Relaxed surfaces of Cu3Sn (P63/mmc)

Miller indices refer to the conventional cell with roughly a = 5.5 Å, c = 4.3 Å. A slab's termination, or an adsorbate's site, needn't be the most stable one. Unless it was free, the lattice is the bulk crystal's, which may come from another functional.

A (10-10) slab with CH3 added as an adsorbate (CCu24H3Sn8), relaxed in RPBE with the first 16 atoms held:
36
Lattice="4.3671 5.6571 0 -4.3671 5.6571 0 0 0 22.4454" pbc="T T F"
Sn -1.092 5.657 5.793
Sn 3.275 5.657 5.793
Cu -1.092 2.829 6.225
Cu -1.092 8.486 6.225
Cu 1.092 1.494 6.708
Cu 1.092 4.163 6.708
Cu 1.092 7.151 6.708
Cu 1.092 9.82 6.708
Cu -1.092 1.438 8.326
Cu -1.092 4.219 8.326
Cu -1.092 7.095 8.326
Cu -1.092 9.876 8.326
Cu 1.092 2.829 8.946
Cu 1.092 8.486 8.946
Sn -3.275 5.657 9.147
Sn 1.092 5.657 9.147
Sn -1.076 2.833 10.786
Sn -1.105 8.49 10.786
Cu -1.089 5.661 11.052
Cu 3.276 5.663 11.051
Cu -3.274 4.242 11.608
Cu 1.095 4.273 11.646
Cu -3.272 7.048 11.642
Cu 1.093 7.082 11.606
Cu -1.057 1.373 13.271
Cu -1.058 4.296 13.27
Cu 3.253 4.3 13.266
Cu -1.115 7.028 13.269
Cu -3.269 5.642 13.699
Cu 1.098 5.684 13.698
Sn 1.098 8.491 14.139
Sn 1.098 2.833 14.306
C 1.112 2.843 16.532
H 0.935 1.824 16.895
H 2.093 3.2 16.866
H 0.322 3.517 16.885

A (10-10) slab with CH3 added as an adsorbate (CCu24H3Sn8), relaxed in RPBE with the first 16 atoms held:
36
Lattice="4.3671 5.6571 0 -4.3671 5.6571 0 0 0 22.4454" pbc="T T F"
Sn -1.092 5.657 5.793
Sn 3.275 5.657 5.793
Cu -1.092 2.829 6.225
Cu -1.092 8.486 6.225
Cu 1.092 1.494 6.708
Cu 1.092 4.163 6.708
Cu 1.092 7.151 6.708
Cu 1.092 9.82 6.708
Cu -1.092 1.438 8.326
Cu -1.092 4.219 8.326
Cu -1.092 7.095 8.326
Cu -1.092 9.876 8.326
Cu 1.092 2.829 8.946
Cu 1.092 8.486 8.946
Sn -3.275 5.657 9.147
Sn 1.092 5.657 9.147
Sn -1.09 2.83 10.811
Sn -1.093 8.488 10.811
Cu -1.1 5.659 10.996
Cu 3.284 5.659 10.996
Cu 1.092 7.043 11.543
Cu 1.092 4.273 11.551
Cu -3.275 4.353 11.748
Cu -3.275 6.964 11.754
Cu -1.099 4.333 13.229
Cu 3.282 4.333 13.229
Cu -1.099 6.986 13.227
Cu 3.283 6.986 13.227
Cu 1.092 5.66 13.657
Sn 1.092 2.881 14.088
Cu -3.275 5.653 14.114
Sn 1.092 8.44 14.077
C -3.275 5.683 16.14
H 0.191 0.552 16.481
H -2.375 6.21 16.481
H -3.275 4.667 16.554
